Relaxed structures from a DFT study of the gas-phase oxidative addition Co(CH2CHCH2)(CO)2 + H2 → CoH2(CH2CHCH2)(CO)2

They can include metastable forms and fragments. Learned potentials proposed many of the starting structures.

A free molecule (5 C, 1 Co, 5 H and 2 O atoms, singlet), relaxed in ωB97X-D3(BJ):
13
pbc="F F F"
Co 0.554 -0.011 0.307
C -0.337 -0.56 -1.435
H 0.049 0.257 -2.06
H -0.276 -1.558 -1.877
C -1.305 -0.285 -0.451
H -1.877 -1.12 -0.027
C -1.248 0.927 0.263
H -1.892 1.078 1.133
H -0.922 1.843 -0.249
C 2.015 -0.931 -0.03
O 2.952 -1.541 -0.269
C 1.007 0.712 1.845
O 1.28 1.188 2.849

A free molecule (5 C, 1 Co, 7 H and 2 O atoms, singlet), relaxed in ωB97X-D3(BJ):
15
pbc="F F F"
Co 0.267 0.56 -0.172
C 0.954 -1.134 0.763
H 1.091 -0.875 1.814
H 1.776 -1.703 0.32
C -0.353 -1.338 0.246
H -0.475 -1.967 -0.643
C -1.408 -0.491 0.61
H -1.469 -0.085 1.622
H -2.352 -0.555 0.062
C 0.63 0.159 -1.914
O 0.957 -0.026 -2.988
C -0.598 2.09 -0.341
O -1.139 3.092 -0.377
H 1.61 1.126 -0.142
H 0.509 1.146 1.14

An intermediate (5 C, 1 Co, 7 H and 2 O atoms, singlet), relaxed in ωB97X-D3(BJ):
15
pbc="F F F"
Co 0.369 -0.174 0.47
C -0.093 -0.197 -1.548
H 0.281 0.756 -1.936
H 0.138 -1.072 -2.162
C -1.232 -0.217 -0.716
H -1.842 -1.12 -0.621
C -1.368 0.869 0.191
H -2.143 0.821 0.962
H -1.13 1.88 -0.152
C 1.676 -1.342 0.163
O 2.517 -2.072 -0.086
C 1.294 1.326 0.847
O 1.863 2.287 1.088
H -0.009 -0.547 1.992
H -0.321 -1.195 1.51
